Relaxed crystal structures

Co3In (P63/mmc), relaxed in r2SCAN:
{"group": "P6_3/mmc", "cell": {"a": 4.061, "c": 7.736}, "sites": [["Co", "2a", 0, 0, 0], ["Co", "4f", "1/3", "2/3", 0.5912], ["In", "2c", "1/3", "2/3", 0.25]]}

Co3In (Cmcm), relaxed in r2SCAN:
{"group": "Cmcm", "cell": {"a": 5.255, "b": 9.986, "c": 4.131}, "sites": [["Co", "4c", 0, 0.1078, 0.25], ["Co", "8g", 0.2176, 0.4295, 0.25], ["In", "4c", 0, 0.701, 0.25]]}

Co3In (Pm-3m), relaxed in r2SCAN:
{"group": "Pm-3m", "cell": {"a": 3.766}, "sites": [["Co", "3c", 0, 0.5, 0.5], ["In", "1a", 0, 0, 0]]}

Co3In (Cmcm), relaxed in r2SCAN:
{"group": "Cmcm", "cell": {"a": 3.469, "b": 39.462, "c": 3.467}, "sites": [["Co", "4c", 0, 0.0227, 0.25], ["Co", "4c", 0, 0.4773, 0.25], ["Co", "4c", 0, 0.9324, 0.25], ["Co", "4c", 0, 0.5677, 0.25], ["Co", "4c", 0, 0.1119, 0.25], ["Co", "4c", 0, 0.3881, 0.25], ["In", "4c", 0, 0.8336, 0.25], ["In", "4c", 0, 0.7211, 0.25]]}

Co3In (P4/nmm), relaxed in r2SCAN:
{"group": "P4/nmm", "origin": 2, "cell": {"a": 3.491, "c": 48.535}, "sites": [["Co", "2c", 0.25, 0.25, 0], ["Co", "4f", 0.75, 0.25, 0.0365], ["Co", "2c", 0.25, 0.25, 0.0729], ["Co", "2c", 0.25, 0.25, 0.9271], ["Co", "4f", 0.75, 0.25, 0.1094], ["Co", "2c", 0.25, 0.25, 0.1458], ["Co", "2c", 0.25, 0.25, 0.8543], ["Co", "4f", 0.75, 0.25, 0.1823], ["Co", "2c", 0.25, 0.25, 0.2187], ["Co", "2c", 0.25, 0.25, 0.7812], ["Co", "4f", 0.75, 0.25, 0.2544], ["In", "2c", 0.25, 0.25, 0.2985], ["In", "2c", 0.25, 0.25, 0.6573], ["In", "2c", 0.25, 0.25, 0.3883], ["In", "2c", 0.25, 0.25, 0.567], ["In", "2c", 0.25, 0.25, 0.4775]]}

Co3In (P4/nmm), relaxed in r2SCAN:
{"group": "P4/nmm", "origin": 2, "cell": {"a": 3.593, "c": 17.439}, "sites": [["Co", "2a", 0.75, 0.25, 0], ["Co", "2c", 0.25, 0.25, 0.0986], ["Co", "2c", 0.25, 0.25, 0.9032], ["Co", "4f", 0.75, 0.25, 0.1939], ["Co", "2c", 0.25, 0.25, 0.7079], ["In", "2c", 0.25, 0.25, 0.3201], ["In", "2c", 0.25, 0.25, 0.5529]]}

Co3In (P4/nmm), relaxed in r2SCAN:
{"group": "P4/nmm", "origin": 2, "cell": {"a": 3.539, "c": 55.643}, "sites": [["Co", "2a", 0.75, 0.25, 0], ["Co", "2c", 0.25, 0.25, 0.0313], ["Co", "2c", 0.25, 0.25, 0.9688], ["Co", "4f", 0.75, 0.25, 0.0625], ["Co", "2c", 0.25, 0.25, 0.0938], ["Co", "2c", 0.25, 0.25, 0.9063], ["Co", "4f", 0.75, 0.25, 0.125], ["Co", "2c", 0.25, 0.25, 0.1563], ["Co", "2c", 0.25, 0.25, 0.8438], ["Co", "4f", 0.75, 0.25, 0.1875], ["Co", "2c", 0.25, 0.25, 0.219], ["Co", "2c", 0.25, 0.25, 0.7815], ["Co", "4f", 0.75, 0.25, 0.2496], ["Co", "2c", 0.25, 0.25, 0.7192], ["In", "2c", 0.25, 0.25, 0.2901], ["In", "2c", 0.25, 0.25, 0.6698], ["In", "2c", 0.25, 0.25, 0.3659], ["In", "2c", 0.25, 0.25, 0.596], ["In", "2c", 0.25, 0.25, 0.4427], ["In", "2c", 0.25, 0.25, 0.5188]]}

Co3In (P21/m), relaxed in r2SCAN:
{"group": "P2_1/m", "cell": {"a": 4.299, "b": 4.923, "c": 10.893, "beta": 93.51}, "sites": [["Co", "2a", 0, 0, 0], ["Co", "2e", 0.5001, 0.25, -0.0011], ["Co", "4f", 0.6996, 0.0006, 0.1868], ["Co", "2e", 0.2031, 0.25, 0.1833], ["Co", "2e", 0.8048, 0.25, 0.8157], ["In", "2e", 0.9598, 0.25, 0.3962], ["In", "2e", 0.4932, 0.25, 0.6024]]}
